Relaxed surfaces of BaVO3 (Pm-3m)

Miller indices refer to the conventional cell with roughly a = 4.0 Å. A slab's termination, or an adsorbate's site, needn't be the most stable one. Unless it was free, the lattice is the bulk crystal's, which may come from another functional.

A (211) slab (7 Ba, 21 O and 7 V atoms, net moment 7 μB), relaxed in r2SCAN with the first 13 atoms held:
35
Lattice="5.5655 0 0 0 6.8163 0 0 0 27.0463" pbc="T T F"
V 0 1.136 11.917
Ba 0 4.544 11.917
O 2.783 4.544 11.917
O 1.391 0 12.72
O 4.174 0 12.72
O 0 2.272 13.523
Ba 2.783 2.272 13.523
V 2.783 5.68 13.523
O 1.391 4.544 14.326
O 4.174 4.544 14.326
Ba 0 0 15.13
O 2.783 0 15.13
V 0 3.408 15.13
O 0 6.415 7.489
Ba 0 2.16 8.52
O 2.782 2.276 8.746
V 0 5.562 8.908
O 1.37 4.563 9.266
O 4.195 4.563 9.266
O 0 6.807 10.146
V 2.783 3.232 10.186
Ba 2.783 6.777 10.38
O 1.373 2.257 11.01
O 4.192 2.257 11.01
O 1.373 2.288 16.036
O 4.192 2.288 16.036
Ba 2.783 4.583 16.667
V 2.783 1.312 16.86
O 0 4.554 16.9
O 1.37 6.798 17.78
O 4.195 6.798 17.78
V 0 5.799 18.138
O 2.782 2.268 18.3
Ba 0 2.384 18.526
O 0 4.946 19.557

A (211) slab (7 Ba, 21 O and 7 V atoms, net moment 5 μB), relaxed in r2SCAN with the first 15 atoms held:
35
Lattice="5.5655 0 0 0 6.8163 0 0 0 26.243" pbc="T T F"
V 0 1.136 11.113
Ba 0 4.544 11.113
O 2.783 4.544 11.113
O 1.391 0 11.917
O 4.174 0 11.917
O 0 2.272 12.72
Ba 2.783 2.272 12.72
V 2.783 5.68 12.72
O 1.391 4.544 13.523
O 4.174 4.544 13.523
Ba 0 0 14.326
O 2.783 0 14.326
V 0 3.408 14.326
O 1.391 2.272 15.13
O 4.174 2.272 15.13
Ba 0 2.201 7.754
O 2.783 2.213 7.93
V 0 5.437 8.184
O 1.419 4.508 8.423
O 4.147 4.508 8.423
O 0 0.033 9.227
V 2.783 3.198 9.367
Ba 2.783 6.763 9.584
O 1.365 2.246 10.193
O 4.201 2.246 10.193
Ba 2.783 4.543 16
O 0 4.557 15.953
V 2.783 1.12 16.153
O 1.381 0.137 16.728
O 4.185 0.137 16.728
O 2.783 2.229 17.421
V 0 5.498 17.462
Ba 0 2.288 17.695
O 1.266 4.828 18.276
O 4.299 4.828 18.276

A (210) slab (12 Ba, 36 O and 12 V atoms, net moment 12 μB), relaxed in r2SCAN with the first 24 atoms held:
60
Lattice="7.8708 0 0 0 8.7998 0 0 0 26.3598" pbc="T T F"
O 1.968 2.64 11.42
O 5.903 2.64 11.42
Ba 0 7.04 11.42
Ba 3.935 7.04 11.42
O 0 0.88 12.3
V 1.968 0.88 12.3
O 3.935 0.88 12.3
V 5.903 0.88 12.3
O 1.968 5.28 12.3
O 5.903 5.28 12.3
Ba 0 3.52 13.18
Ba 3.935 3.52 13.18
O 1.968 7.92 13.18
O 5.903 7.92 13.18
O 1.968 1.76 14.06
O 5.903 1.76 14.06
O 0 6.16 14.06
V 1.968 6.16 14.06
O 3.935 6.16 14.06
V 5.903 6.16 14.06
Ba 0 0 14.94
Ba 3.935 0 14.94
O 1.968 4.4 14.94
O 5.903 4.4 14.94
O 6.691 7.837 7.571
O 1.378 0.142 7.753
Ba 7.792 5.185 7.917
O 3.975 8.106 8.448
V 5.663 7.722 8.839
V 2.197 8.017 8.836
O 6.002 3.578 8.91
O 1.882 3.661 8.917
O 1.697 6.408 9.293
Ba 3.943 2.019 9.474
Ba 0.036 1.793 9.583
O 5.898 6.179 9.559
O 5.988 0.029 10.2
O 2.011 0.062 10.406
O 7.869 4.468 10.547
V 1.963 4.297 10.568
V 5.879 4.312 10.562
O 3.925 4.417 10.578
O 3.934 2.572 15.813
O 7.86 2.623 15.781
V 1.944 2.728 15.798
V 5.899 2.743 15.792
O 5.946 6.978 15.953
O 2.053 7.011 16.16
O 1.962 0.861 16.801
Ba 3.972 5.247 16.776
Ba 0.008 5.021 16.886
O 5.633 0.632 17.067
O 5.817 3.379 17.442
O 2.066 3.462 17.45
V 6.133 7.823 17.524
V 1.727 8.117 17.52
O 0.039 7.734 17.912
Ba 3.856 1.855 18.443
O 5.314 6.898 18.606
O 2.756 8.002 18.789
